Relaxed surfaces of CoNi3O4 (Cmmm)

Miller indices refer to the conventional cell with roughly a = 8.4 Å, b = 5.9 Å, c = 3.0 Å. A slab's termination, or an adsorbate's site, needn't be the most stable one. Unless it was free, the lattice is the bulk crystal's, which may come from another functional.

A (100) slab (4 Co, 12 Ni and 16 O atoms, net moment 4 μB), relaxed in r2SCAN+U with the first 8 atoms held:
32
Lattice="-5.949 0 0 -2.9745 -5.9339 0 0 0 20.3477" pbc="T T F"
Ni -5.949 -5.901 5.809
Ni -2.974 -5.901 5.809
O -7.437 -4.432 5.792
O -4.462 -4.432 5.792
Co -5.948 -2.929 5.775
Co -2.974 -2.927 5.774
O -4.461 -1.443 5.773
O -1.487 -1.443 5.773
O -5.949 -5.912 7.855
O -2.974 -5.912 7.855
Ni -7.436 -4.424 7.867
Ni -4.461 -4.424 7.867
O -5.949 -2.947 7.894
O -2.974 -2.947 7.893
Ni -4.461 -1.468 7.867
Ni -1.487 -1.468 7.867
Co -5.949 -5.918 9.982
Co -2.974 -5.918 9.982
O -7.436 -4.421 9.967
O -4.462 -4.421 9.967
Ni -5.949 -2.952 9.983
Ni -2.974 -2.952 9.983
O -4.462 -1.485 9.975
O -1.487 -1.485 9.975
Ni -7.436 -4.427 12.035
Ni -4.462 -4.427 12.035
Ni -4.462 -1.465 12.037
Ni -1.487 -1.465 12.037
O -5.949 -5.918 12.08
O -2.974 -5.918 12.08
O -5.949 -2.95 12.06
O -2.974 -2.951 12.06

A (100) slab with OH added as an adsorbate (4 Co, 1 H, 12 Ni and 17 O atoms, net moment 3.8 μB), relaxed in r2SCAN+U with the first 8 atoms held:
34
Lattice="-5.949 0 0 -2.9745 -5.9339 0 0 0 20.3477" pbc="T T F"
O -5.949 -5.917 5.774
O -2.974 -5.917 5.773
Ni -7.437 -4.427 5.814
Ni -4.463 -4.427 5.813
O -5.948 -2.95 5.795
O -2.974 -2.948 5.795
Ni -4.463 -1.464 5.812
Ni -1.489 -1.464 5.812
Co -5.95 -5.922 7.874
Co -2.974 -5.922 7.888
O -7.437 -4.435 7.863
O -4.461 -4.435 7.861
Ni -5.95 -2.956 7.871
Ni -2.975 -2.954 7.871
O -4.463 -1.478 7.862
O -1.487 -1.476 7.86
O -5.95 -2.955 9.919
O -2.974 -2.954 9.921
O -5.951 -5.918 9.958
O -2.974 -5.919 9.981
Ni -7.444 -4.432 9.999
Ni -4.453 -4.431 9.989
Ni -4.469 -1.47 9.993
Ni -1.481 -1.47 9.987
Ni -5.938 -5.909 12.028
O -7.404 -4.412 12.031
O -4.49 -4.404 12.005
O -4.436 -1.47 12.036
O -1.516 -1.477 12.021
Co -2.975 -2.955 12.086
Co -5.949 -2.917 12.084
Ni -2.978 -5.903 12.269
O -3.088 -5.885 14.128
H -8.172 -5.78 14.543

A (100) slab with OH added as an adsorbate (4 Co, 1 H, 12 Ni and 17 O atoms, net moment 5 μB), relaxed in r2SCAN+U with the first 8 atoms held:
34
Lattice="-5.949 0 0 -2.9745 -5.9339 0 0 0 20.3477" pbc="T T F"
O -5.949 -5.917 5.774
O -2.974 -5.917 5.773
Ni -7.437 -4.427 5.814
Ni -4.463 -4.427 5.813
O -5.948 -2.95 5.795
O -2.974 -2.948 5.795
Ni -4.463 -1.464 5.812
Ni -1.489 -1.464 5.812
Co -5.95 -5.917 7.87
Co -2.975 -5.911 7.874
O -7.445 -4.424 7.886
O -4.453 -4.424 7.882
Ni -5.95 -2.952 7.869
Ni -2.974 -2.945 7.869
O -4.472 -1.477 7.872
O -1.478 -1.475 7.872
O -5.953 -2.954 9.947
O -2.97 -2.94 9.942
O -5.951 -5.906 9.979
Ni -7.434 -4.424 9.991
Ni -4.465 -4.421 9.98
Ni -4.458 -1.467 9.981
Ni -1.487 -1.467 9.98
O -2.972 -5.911 10.104
Ni -5.932 -5.923 12.033
O -4.481 -4.423 12.013
O -4.433 -1.465 12.018
O -1.487 -1.468 12.018
Ni -2.971 -5.912 12.126
O -7.441 -4.448 12.057
Co -2.979 -2.989 12.073
Co -5.941 -2.893 12.086
O -0.042 -0.01 13.948
H -8.211 -5.427 14.258

A (100) slab with OH added as an adsorbate (4 Co, 1 H, 12 Ni and 17 O atoms, net moment 3.8 μB), relaxed in r2SCAN+U with the first 8 atoms held:
34
Lattice="-5.949 0 0 -2.9745 -5.9339 0 0 0 20.3477" pbc="T T F"
O -5.949 -5.917 5.774
O -2.974 -5.917 5.773
Ni -7.437 -4.427 5.814
Ni -4.463 -4.427 5.813
O -5.948 -2.95 5.795
O -2.974 -2.948 5.795
Ni -4.463 -1.464 5.812
Ni -1.489 -1.464 5.812
Co -5.95 -5.921 7.874
Co -2.974 -5.922 7.888
O -7.437 -4.435 7.863
O -4.461 -4.436 7.861
Ni -5.949 -2.956 7.871
Ni -2.975 -2.954 7.871
O -4.463 -1.477 7.861
O -1.486 -1.476 7.86
O -5.95 -2.955 9.918
O -2.974 -2.953 9.92
O -5.951 -5.917 9.957
O -2.973 -5.919 9.982
Ni -7.444 -4.432 9.998
Ni -4.454 -4.431 9.989
Ni -4.469 -1.469 9.993
Ni -1.481 -1.47 9.986
Ni -5.938 -5.908 12.029
O -7.406 -4.411 12.029
O -4.491 -4.401 12.006
O -4.436 -1.468 12.036
O -1.516 -1.477 12.018
Co -2.975 -2.954 12.085
Co -5.951 -2.915 12.084
Ni -2.976 -5.903 12.272
O -3.113 -5.906 14.133
H -8.209 -5.862 14.581

A (100) slab with O added as an adsorbate (4 Co, 12 Ni and 17 O atoms, net moment 4 μB), relaxed in r2SCAN+U with the first 8 atoms held:
33
Lattice="-5.949 0 0 -2.9745 -5.9339 0 0 0 20.3477" pbc="T T F"
O -5.949 -5.917 5.774
O -2.974 -5.917 5.773
Ni -7.437 -4.427 5.814
Ni -4.463 -4.427 5.813
O -5.948 -2.95 5.795
O -2.974 -2.948 5.795
Ni -4.463 -1.464 5.812
Ni -1.489 -1.464 5.812
Co -5.951 -5.917 7.868
Co -2.973 -5.917 7.868
O -7.436 -4.413 7.878
O -4.462 -4.415 7.888
Ni -5.946 -2.95 7.874
Ni -2.978 -2.949 7.874
O -4.462 -1.487 7.879
O -1.487 -1.49 7.87
O -5.932 -5.921 9.979
O -2.991 -5.92 9.977
Ni -7.436 -4.422 9.963
Ni -4.462 -4.416 9.987
O -5.961 -2.937 9.996
O -2.961 -2.936 9.993
Ni -4.461 -1.471 10.003
Ni -1.487 -1.479 9.952
Ni -8.864 -5.846 12.035
Ni -6.009 -5.843 12.037
O -7.439 -4.505 11.978
O -4.463 -4.417 12.062
O -4.46 -1.436 12.074
O -1.487 -1.129 12.052
Co -5.892 -2.978 12.162
Co -3.035 -2.98 12.161
O -1.486 -2.16 13.123

A (100) slab with O added as an adsorbate (4 Co, 12 Ni and 17 O atoms, net moment 4 μB), relaxed in r2SCAN+U with the first 8 atoms held:
33
Lattice="-5.949 0 0 -2.9745 -5.9339 0 0 0 20.3477" pbc="T T F"
O -5.949 -5.917 5.774
O -2.974 -5.917 5.773
Ni -7.437 -4.427 5.814
Ni -4.463 -4.427 5.813
O -5.948 -2.95 5.795
O -2.974 -2.948 5.795
Ni -4.463 -1.464 5.812
Ni -1.489 -1.464 5.812
Co -5.949 -5.917 7.87
Co -2.975 -5.912 7.873
O -7.447 -4.425 7.882
O -4.452 -4.425 7.882
Ni -5.949 -2.953 7.87
Ni -2.975 -2.946 7.872
O -4.473 -1.478 7.874
O -1.477 -1.478 7.874
O -5.95 -2.951 9.95
O -5.949 -5.91 9.977
Ni -7.434 -4.421 9.982
Ni -4.465 -4.421 9.982
O -2.975 -2.949 9.953
Ni -4.459 -1.47 9.982
Ni -1.491 -1.47 9.982
O -2.975 -5.914 10.114
Ni -5.95 -5.903 12.037
O -7.431 -4.433 12.015
O -4.47 -4.432 12.015
O -4.458 -1.442 12.027
O -1.491 -1.441 12.027
Ni -2.975 -5.898 12.109
Co -2.975 -2.955 12.096
Co -5.95 -2.9 12.09
O -2.976 -5.907 13.833

A (100) slab with O added as an adsorbate (4 Co, 12 Ni and 17 O atoms, net moment 6 μB), relaxed in r2SCAN+U with the first 8 atoms held:
33
Lattice="-5.949 0 0 -2.9745 -5.9339 0 0 0 20.3477" pbc="T T F"
O -5.949 -5.917 5.774
O -2.974 -5.917 5.773
Ni -7.437 -4.427 5.814
Ni -4.463 -4.427 5.813
O -5.948 -2.95 5.795
O -2.974 -2.948 5.795
Ni -4.463 -1.464 5.812
Ni -1.489 -1.464 5.812
Co -5.949 -5.918 7.87
Co -2.975 -5.913 7.873
O -7.445 -4.424 7.883
O -4.453 -4.424 7.883
Ni -5.949 -2.95 7.869
Ni -2.975 -2.946 7.871
O -4.471 -1.477 7.874
O -1.479 -1.477 7.875
O -5.95 -2.946 9.949
O -5.95 -5.912 9.98
Ni -7.432 -4.419 9.977
Ni -4.467 -4.419 9.977
O -2.975 -2.946 9.954
Ni -4.46 -1.468 9.984
Ni -1.49 -1.468 9.985
O -2.975 -5.913 10.101
Ni -5.951 -5.904 12.037
O -7.429 -4.432 12.012
O -4.473 -4.432 12.01
O -4.458 -1.444 12.038
O -1.493 -1.446 12.04
Ni -2.976 -5.871 12.103
Co -2.975 -2.958 12.095
Co -5.949 -2.893 12.089
O -2.974 -5.768 13.869

A (100) slab with O added as an adsorbate (4 Co, 12 Ni and 17 O atoms, net moment 2 μB), relaxed in r2SCAN+U with the first 8 atoms held:
33
Lattice="-5.949 0 0 -2.9745 -5.9339 0 0 0 20.3477" pbc="T T F"
O -5.949 -5.917 5.774
O -2.974 -5.917 5.773
Ni -7.437 -4.427 5.814
Ni -4.463 -4.427 5.813
O -5.948 -2.95 5.795
O -2.974 -2.948 5.795
Ni -4.463 -1.464 5.812
Ni -1.489 -1.464 5.812
Co -5.949 -5.915 7.868
Co -2.975 -5.915 7.885
O -7.441 -4.422 7.883
O -4.457 -4.422 7.883
Ni -5.949 -2.954 7.869
Ni -2.975 -2.948 7.868
O -4.467 -1.48 7.875
O -1.483 -1.48 7.876
O -2.975 -2.945 9.948
O -5.95 -5.907 9.987
Ni -7.443 -4.429 9.981
Ni -4.456 -4.429 9.981
O -5.95 -2.951 9.953
Ni -4.468 -1.463 9.976
Ni -1.483 -1.463 9.977
O -2.975 -5.918 10.064
Ni -5.951 -5.898 12.025
O -7.431 -4.409 12.031
O -4.471 -4.41 12.029
O -4.438 -1.46 12.031
O -1.513 -1.462 12.033
Co -5.949 -2.915 12.064
Co -2.975 -2.921 12.06
Ni -2.976 -5.867 12.239
O -5.949 -0.137 13.958

A (100) slab with O added as an adsorbate (4 Co, 12 Ni and 17 O atoms, net moment 2 μB), relaxed in r2SCAN+U with the first 8 atoms held:
33
Lattice="-5.949 0 0 -2.9745 -5.9339 0 0 0 20.3477" pbc="T T F"
O -5.949 -5.917 5.774
O -2.974 -5.917 5.773
Ni -7.437 -4.427 5.814
Ni -4.463 -4.427 5.813
O -5.948 -2.95 5.795
O -2.974 -2.948 5.795
Ni -4.463 -1.464 5.812
Ni -1.489 -1.464 5.812
Co -5.949 -5.916 7.866
Co -2.975 -5.915 7.881
O -7.441 -4.423 7.882
O -4.457 -4.423 7.882
Ni -5.949 -2.953 7.868
Ni -2.975 -2.948 7.866
O -4.467 -1.479 7.875
O -1.482 -1.479 7.875
O -2.975 -2.945 9.944
O -5.949 -5.909 9.984
Ni -7.442 -4.428 9.981
Ni -4.457 -4.428 9.981
O -5.949 -2.95 9.951
Ni -4.466 -1.464 9.976
Ni -1.483 -1.464 9.976
O -2.975 -5.921 10.068
Ni -5.949 -5.898 12.025
O -7.428 -4.409 12.03
O -4.47 -4.41 12.03
O -4.431 -1.467 12.029
O -1.519 -1.467 12.029
Co -5.949 -2.917 12.066
Co -2.975 -2.927 12.058
Ni -2.975 -5.863 12.217
O -5.949 -0.245 13.927

A (100) slab with O2H added as an adsorbate (4 Co, 1 H, 12 Ni and 18 O atoms, net moment 3.5 μB), relaxed in r2SCAN+U with the first 8 atoms held:
35
Lattice="-5.949 0 0 -2.9745 -5.9339 0 0 0 20.3477" pbc="T T F"
O -5.949 -5.917 5.774
O -2.974 -5.917 5.773
Ni -7.437 -4.427 5.814
Ni -4.463 -4.427 5.813
O -5.948 -2.95 5.795
O -2.974 -2.948 5.795
Ni -4.463 -1.464 5.812
Ni -1.489 -1.464 5.812
Co -5.948 -5.923 7.873
Co -2.976 -5.924 7.884
O -7.437 -4.436 7.863
O -4.461 -4.435 7.865
Ni -5.949 -2.958 7.869
Ni -2.975 -2.957 7.869
O -4.463 -1.481 7.866
O -1.486 -1.483 7.868
O -5.949 -2.96 9.925
O -2.974 -2.96 9.926
O -5.947 -5.924 9.969
O -2.978 -5.925 9.999
Ni -7.441 -4.435 9.986
Ni -4.456 -4.437 9.994
Ni -4.467 -1.476 9.981
Ni -1.483 -1.475 9.99
Ni -5.953 -5.913 12.039
O -7.418 -4.417 12.016
O -4.481 -4.424 12.036
O -4.443 -1.479 12.025
Co -5.949 -2.93 12.07
Co -2.976 -2.949 12.069
O -1.507 -1.473 12.051
Ni -8.908 -5.911 12.191
O -8.883 -5.877 14.145
O -4.608 -0.055 14.609
H -7.698 -5.863 15.563

A (100) slab with O2H added as an adsorbate (4 Co, 1 H, 12 Ni and 18 O atoms, net moment 3 μB), relaxed in r2SCAN+U with the first 8 atoms held:
35
Lattice="-5.949 0 0 -2.9745 -5.9339 0 0 0 20.3477" pbc="T T F"
O -5.949 -5.917 5.774
O -2.974 -5.917 5.773
Ni -7.437 -4.427 5.814
Ni -4.463 -4.427 5.813
O -5.948 -2.95 5.795
O -2.974 -2.948 5.795
Ni -4.463 -1.464 5.812
Ni -1.489 -1.464 5.812
Co -5.95 -5.915 7.868
Co -2.974 -5.916 7.876
O -7.437 -4.42 7.882
O -4.461 -4.421 7.888
Ni -5.948 -2.952 7.868
Ni -2.976 -2.951 7.867
O -4.462 -1.481 7.875
O -1.487 -1.483 7.875
O -5.943 -5.899 9.994
O -2.979 -5.906 10.023
Ni -7.44 -4.422 9.982
Ni -4.459 -4.428 9.989
O -5.939 -2.953 9.954
O -2.988 -2.954 9.951
Ni -4.466 -1.465 9.979
Ni -1.484 -1.461 9.972
Ni -5.981 -5.916 12.031
O -7.425 -4.4 12.04
O -1.509 -1.44 12.036
Ni -8.896 -5.924 12.132
Co -5.977 -2.894 12.071
Co -2.947 -2.906 12.058
O -4.442 -1.467 12.056
O -4.501 -4.408 12.155
H -4.297 -4.586 13.56
O -3.051 -5.841 14.149
O -3.943 -4.929 14.512

A (100) slab with O2H added as an adsorbate (4 Co, 1 H, 12 Ni and 18 O atoms, net moment 5 μB), relaxed in r2SCAN+U with the first 8 atoms held:
35
Lattice="-5.949 0 0 -2.9745 -5.9339 0 0 0 20.3477" pbc="T T F"
O -5.949 -5.917 5.774
O -2.974 -5.917 5.773
Ni -7.437 -4.427 5.814
Ni -4.463 -4.427 5.813
O -5.948 -2.95 5.795
O -2.974 -2.948 5.795
Ni -4.463 -1.464 5.812
Ni -1.489 -1.464 5.812
Co -5.949 -5.915 7.867
Co -2.975 -5.916 7.876
O -7.437 -4.422 7.887
O -4.461 -4.42 7.882
Ni -5.95 -2.952 7.869
Ni -2.974 -2.951 7.868
O -4.463 -1.483 7.875
O -1.487 -1.481 7.875
O -5.956 -5.9 9.994
O -2.971 -5.905 10.023
Ni -7.44 -4.427 9.988
Ni -4.459 -4.421 9.983
O -5.96 -2.953 9.954
O -2.962 -2.955 9.95
Ni -4.465 -1.461 9.974
Ni -1.485 -1.466 9.979
Ni -5.917 -5.917 12.03
O -4.475 -4.402 12.041
O -4.439 -1.441 12.038
Ni -3.001 -5.923 12.125
Co -5.922 -2.894 12.071
Co -3.002 -2.907 12.062
O -1.507 -1.468 12.054
O -7.399 -4.409 12.157
H -7.577 -4.607 13.566
O -8.846 -5.827 14.178
O -7.912 -4.955 14.522

A (100) slab with OH added as an adsorbate (4 Co, 1 H, 12 Ni and 17 O atoms, net moment 5 μB), relaxed in r2SCAN+U with the first 8 atoms held:
34
Lattice="-5.949 0 0 -2.9745 -5.9339 0 0 0 20.3477" pbc="T T F"
O -5.949 -5.917 5.774
O -2.974 -5.917 5.773
Ni -7.437 -4.427 5.814
Ni -4.463 -4.427 5.813
O -5.948 -2.95 5.795
O -2.974 -2.948 5.795
Ni -4.463 -1.464 5.812
Ni -1.489 -1.464 5.812
Co -5.948 -5.915 7.868
Co -2.976 -5.922 7.868
O -7.443 -4.416 7.881
O -4.455 -4.414 7.882
Ni -5.95 -2.95 7.867
Ni -2.974 -2.95 7.879
O -4.456 -1.489 7.872
O -1.493 -1.489 7.875
O -5.951 -2.949 9.948
O -5.944 -5.907 9.979
O -2.98 -5.919 9.982
Ni -7.44 -4.421 9.972
Ni -4.457 -4.419 9.975
O -2.972 -2.942 10.044
Ni -4.457 -1.473 9.975
Ni -1.493 -1.475 9.988
Ni -5.953 -5.905 12.018
Ni -2.971 -5.903 12.024
O -7.437 -4.439 12.007
O -4.45 -4.425 12.024
O -4.46 -1.449 12.019
Co -5.947 -2.934 12.062
O -1.498 -1.449 12.063
Co -2.984 -2.953 12.284
O -2.968 -2.984 14.089
H -2.31 -2.434 14.527

A (100) slab with OH added as an adsorbate (4 Co, 1 H, 12 Ni and 17 O atoms, net moment 1 μB), relaxed in r2SCAN+U with the first 8 atoms held:
34
Lattice="-5.949 0 0 -2.9745 -5.9339 0 0 0 20.3477" pbc="T T F"
O -5.949 -5.917 5.774
O -2.974 -5.917 5.773
Ni -7.437 -4.427 5.814
Ni -4.463 -4.427 5.813
O -5.948 -2.95 5.795
O -2.974 -2.948 5.795
Ni -4.463 -1.464 5.812
Ni -1.489 -1.464 5.812
Co -5.947 -5.914 7.869
Co -2.976 -5.922 7.871
O -7.444 -4.415 7.88
O -4.455 -4.413 7.879
Ni -5.95 -2.95 7.868
Ni -2.975 -2.949 7.873
O -4.455 -1.488 7.871
O -1.493 -1.489 7.875
O -5.941 -5.906 9.984
O -2.98 -5.922 9.992
Ni -7.435 -4.421 9.971
Ni -4.457 -4.419 9.972
O -5.95 -2.946 9.951
Ni -4.462 -1.469 9.974
Ni -1.489 -1.474 9.99
O -2.973 -2.942 10.051
Ni -5.954 -5.924 12.024
Ni -2.96 -5.875 12.041
O -7.444 -4.417 11.997
O -4.4 -4.395 12.004
O -4.449 -1.453 12.005
Co -5.935 -2.94 12.081
Co -2.978 -2.944 12.133
O -1.559 -1.501 12.056
O -3.037 -3.017 13.934
H -2.414 -2.369 14.286

A (100) slab with OH added as an adsorbate (4 Co, 1 H, 12 Ni and 17 O atoms, net moment 5 μB), relaxed in r2SCAN+U with the first 8 atoms held:
34
Lattice="-5.949 0 0 -2.9745 -5.9339 0 0 0 20.3477" pbc="T T F"
O -5.949 -5.917 5.774
O -2.974 -5.917 5.773
Ni -7.437 -4.427 5.814
Ni -4.463 -4.427 5.813
O -5.948 -2.95 5.795
O -2.974 -2.948 5.795
Ni -4.463 -1.464 5.812
Ni -1.489 -1.464 5.812
Co -5.947 -5.916 7.869
Co -2.976 -5.921 7.87
O -7.439 -4.418 7.88
O -4.459 -4.416 7.882
Ni -5.95 -2.95 7.868
Ni -2.974 -2.949 7.876
O -4.459 -1.486 7.871
O -1.49 -1.486 7.876
O -5.948 -5.905 9.99
O -2.974 -5.919 9.99
Ni -7.446 -4.418 9.97
Ni -4.453 -4.418 9.978
O -5.951 -2.947 9.956
O -2.973 -2.944 10
Ni -4.45 -1.477 9.972
Ni -1.495 -1.476 9.993
Ni -5.943 -5.907 12.026
Ni -2.979 -5.908 12.031
O -7.483 -4.409 12.016
O -4.476 -4.444 12.026
O -4.416 -1.469 12.016
Co -5.939 -2.941 12.06
O -1.472 -1.445 12.067
Co -2.982 -2.952 12.291
O -3.09 -2.989 14.123
H -2.374 -2.498 14.543

A (100) slab with OH added as an adsorbate (4 Co, 1 H, 12 Ni and 17 O atoms, net moment 5 μB), relaxed in r2SCAN+U with the first 8 atoms held:
34
Lattice="-5.949 0 0 -2.9745 -5.9339 0 0 0 20.3477" pbc="T T F"
O -5.949 -5.917 5.774
O -2.974 -5.917 5.773
Ni -7.437 -4.427 5.814
Ni -4.463 -4.427 5.813
O -5.948 -2.95 5.795
O -2.974 -2.948 5.795
Ni -4.463 -1.464 5.812
Ni -1.489 -1.464 5.812
Co -5.948 -5.915 7.867
Co -2.976 -5.923 7.867
O -7.444 -4.413 7.881
O -4.454 -4.412 7.881
Ni -2.974 -2.95 7.879
Ni -5.949 -2.95 7.866
O -4.454 -1.49 7.871
O -1.495 -1.492 7.876
O -5.946 -2.944 9.944
O -5.946 -5.911 9.974
O -2.983 -5.913 9.974
Ni -7.437 -4.426 9.971
Ni -4.461 -4.422 9.975
Ni -4.461 -1.471 9.975
Ni -1.492 -1.473 9.987
O -2.971 -2.945 10.07
Ni -5.96 -5.915 12.017
Ni -2.977 -5.912 12.02
O -7.437 -4.453 12.007
O -4.461 -4.442 12.019
O -4.479 -1.447 12.009
Co -5.969 -2.956 12.058
O -1.501 -1.452 12.055
Co -2.999 -2.957 12.254
O -2.998 -2.963 14.057
H -2.382 -2.353 14.478

A (100) slab with OH added as an adsorbate (4 Co, 1 H, 12 Ni and 17 O atoms, net moment 5 μB), relaxed in r2SCAN+U with the first 8 atoms held:
34
Lattice="-5.949 0 0 -2.9745 -5.9339 0 0 0 20.3477" pbc="T T F"
O -5.949 -5.917 5.774
O -2.974 -5.917 5.773
Ni -7.437 -4.427 5.814
Ni -4.463 -4.427 5.813
O -5.948 -2.95 5.795
O -2.974 -2.948 5.795
Ni -4.463 -1.464 5.812
Ni -1.489 -1.464 5.812
Co -5.948 -5.915 7.866
Co -2.976 -5.922 7.867
O -7.444 -4.413 7.881
O -4.454 -4.412 7.881
Ni -2.974 -2.95 7.879
Ni -5.949 -2.95 7.866
O -4.454 -1.49 7.87
O -1.494 -1.491 7.875
O -5.945 -2.944 9.946
O -5.946 -5.909 9.975
O -2.982 -5.914 9.975
Ni -7.439 -4.425 9.97
Ni -4.46 -4.421 9.975
Ni -4.46 -1.473 9.975
Ni -1.493 -1.474 9.986
O -2.97 -2.944 10.061
Ni -5.96 -5.916 12.014
Ni -2.977 -5.918 12.019
O -7.439 -4.451 12.009
O -4.456 -4.438 12.021
O -4.477 -1.448 12.01
Co -5.972 -2.956 12.063
O -1.503 -1.452 12.056
Co -3.001 -2.961 12.265
O -2.999 -2.961 14.071
H -2.45 -2.282 14.475

A (100) slab with O added as an adsorbate (4 Co, 12 Ni and 17 O atoms, net moment 2 μB), relaxed in r2SCAN+U with the first 8 atoms held:
33
Lattice="-5.949 0 0 -2.9745 -5.9339 0 0 0 20.3477" pbc="T T F"
O -5.949 -5.917 5.774
O -2.974 -5.917 5.773
Ni -7.437 -4.427 5.814
Ni -4.463 -4.427 5.813
O -5.948 -2.95 5.795
O -2.974 -2.948 5.795
Ni -4.463 -1.464 5.812
Ni -1.489 -1.464 5.812
Co -5.95 -5.915 7.87
Co -2.973 -5.922 7.87
O -7.442 -4.413 7.881
O -4.454 -4.415 7.879
Ni -2.975 -2.951 7.874
Ni -5.95 -2.95 7.869
O -4.455 -1.49 7.873
O -1.495 -1.488 7.872
O -8.914 -5.917 9.981
O -5.956 -5.902 9.99
Ni -7.44 -4.418 9.978
Ni -4.465 -4.422 9.968
O -5.95 -2.948 9.95
Ni -4.456 -1.474 9.983
Ni -1.484 -1.468 9.978
O -2.972 -2.944 10.058
Ni -2.986 -5.887 12.033
O -7.516 -4.395 12.021
O -4.465 -4.423 11.99
O -4.382 -1.503 12.031
O -1.467 -1.434 12.009
Ni -2.957 -0.008 12.035
Co -2.997 -2.972 12.147
Co -5.961 -2.934 12.085
O -2.954 -2.987 13.842

A (100) slab with O added as an adsorbate (4 Co, 12 Ni and 17 O atoms, net moment 6 μB), relaxed in r2SCAN+U with the first 8 atoms held:
33
Lattice="-5.949 0 0 -2.9745 -5.9339 0 0 0 20.3477" pbc="T T F"
O -5.949 -5.917 5.774
O -2.974 -5.917 5.773
Ni -7.437 -4.427 5.814
Ni -4.463 -4.427 5.813
O -5.948 -2.95 5.795
O -2.974 -2.948 5.795
Ni -4.463 -1.464 5.812
Ni -1.489 -1.464 5.812
Co -5.949 -5.915 7.868
Co -2.975 -5.921 7.869
O -7.438 -4.419 7.883
O -4.46 -4.419 7.883
Ni -5.949 -2.95 7.867
Ni -2.975 -2.949 7.873
O -4.46 -1.484 7.874
O -1.489 -1.484 7.874
O -5.949 -5.9 9.997
O -2.975 -5.921 9.995
Ni -7.45 -4.416 9.975
Ni -4.448 -4.416 9.975
O -5.949 -2.948 9.957
O -2.975 -2.946 9.984
Ni -4.447 -1.479 9.981
Ni -1.502 -1.479 9.981
Ni -5.949 -5.905 12.026
Ni -2.975 -5.913 12.026
O -7.455 -4.426 12.027
O -4.443 -4.426 12.026
O -4.445 -1.457 12.035
O -1.504 -1.457 12.035
Co -5.949 -2.94 12.051
Co -2.975 -2.943 12.357
O -2.975 -2.947 14.067

A (100) slab with O added as an adsorbate (4 Co, 12 Ni and 17 O atoms, net moment 4 μB), relaxed in r2SCAN+U with the first 8 atoms held:
33
Lattice="-5.949 0 0 -2.9745 -5.9339 0 0 0 20.3477" pbc="T T F"
O -5.949 -5.917 5.774
O -2.974 -5.917 5.773
Ni -7.437 -4.427 5.814
Ni -4.463 -4.427 5.813
O -5.948 -2.95 5.795
O -2.974 -2.948 5.795
Ni -4.463 -1.464 5.812
Ni -1.489 -1.464 5.812
Co -5.949 -5.913 7.87
Co -2.975 -5.924 7.87
O -7.449 -4.41 7.88
O -4.45 -4.41 7.88
Ni -5.949 -2.95 7.868
Ni -2.975 -2.952 7.869
O -4.45 -1.494 7.873
O -1.499 -1.494 7.873
O -5.949 -2.948 9.941
O -5.949 -5.907 9.971
O -2.975 -5.913 9.971
Ni -7.435 -4.422 9.977
Ni -4.464 -4.422 9.977
Ni -4.465 -1.467 9.981
Ni -1.485 -1.467 9.981
O -2.975 -2.944 10.133
Ni -5.949 -5.927 12.026
Ni -2.975 -5.891 12.03
O -7.439 -4.439 12.004
O -4.459 -4.439 12.004
O -4.46 -1.446 12.011
O -1.49 -1.446 12.011
Co -5.949 -2.94 12.076
Co -2.975 -2.943 12.201
O -2.974 -2.951 13.791

A (100) slab with O2H added as an adsorbate (4 Co, 1 H, 12 Ni and 18 O atoms, net moment 5 μB), relaxed in r2SCAN+U with the first 8 atoms held:
35
Lattice="-5.949 0 0 -2.9745 -5.9339 0 0 0 20.3477" pbc="T T F"
O -5.949 -5.917 5.774
O -2.974 -5.917 5.773
Ni -7.437 -4.427 5.814
Ni -4.463 -4.427 5.813
O -5.948 -2.95 5.795
O -2.974 -2.948 5.795
Ni -4.463 -1.464 5.812
Ni -1.489 -1.464 5.812
Co -5.949 -5.911 7.877
Co -2.975 -5.917 7.864
O -7.439 -4.417 7.885
O -4.459 -4.417 7.885
Ni -5.949 -2.953 7.866
Ni -2.975 -2.954 7.877
O -4.454 -1.486 7.869
O -1.495 -1.486 7.87
O -5.949 -2.951 9.941
O -5.949 -5.891 10.024
O -2.973 -5.903 9.973
Ni -7.439 -4.424 9.991
Ni -4.46 -4.425 9.992
O -2.977 -2.956 10.023
Ni -4.455 -1.471 9.96
Ni -1.493 -1.474 9.96
Co -5.941 -2.99 12.05
O -4.48 -1.477 11.972
O -1.453 -1.484 11.972
Ni -0.006 -0.002 12.002
O -7.492 -4.416 12.081
O -4.428 -4.434 12.079
Ni -2.965 -0.053 12.113
Co -2.962 -2.922 12.238
O -3.016 -2.372 14.055
O -2.923 -0.942 14.18
H -3.741 -0.751 14.661

A (100) slab with O2H added as an adsorbate (4 Co, 1 H, 12 Ni and 18 O atoms, net moment 1 μB), relaxed in r2SCAN+U with the first 8 atoms held:
35
Lattice="-5.949 0 0 -2.9745 -5.9339 0 0 0 20.3477" pbc="T T F"
O -5.949 -5.917 5.774
O -2.974 -5.917 5.773
Ni -7.437 -4.427 5.814
Ni -4.463 -4.427 5.813
O -5.948 -2.95 5.795
O -2.974 -2.948 5.795
Ni -4.463 -1.464 5.812
Ni -1.489 -1.464 5.812
Co -5.95 -5.91 7.879
Co -2.975 -5.917 7.867
O -7.444 -4.416 7.883
O -4.456 -4.417 7.882
Ni -5.949 -2.954 7.866
Ni -2.976 -2.956 7.872
O -4.453 -1.488 7.87
O -1.497 -1.488 7.868
O -5.948 -2.957 9.938
O -5.949 -5.891 10.024
O -2.975 -5.911 9.981
Ni -7.433 -4.424 9.994
Ni -4.464 -4.422 9.994
Ni -4.462 -1.468 9.959
Ni -1.489 -1.471 9.953
O -2.976 -2.957 10.052
Ni -2.979 -5.87 12.01
O -4.45 -1.489 11.973
O -1.505 -1.495 11.956
O -7.497 -4.39 12.051
O -4.391 -4.376 12.051
Co -5.953 -2.957 12.066
Co -2.975 -2.878 12.11
Ni -2.97 -0.054 12.126
O -2.919 -2.621 13.929
O -2.938 -1.188 14.198
H -3.826 -1.107 14.571
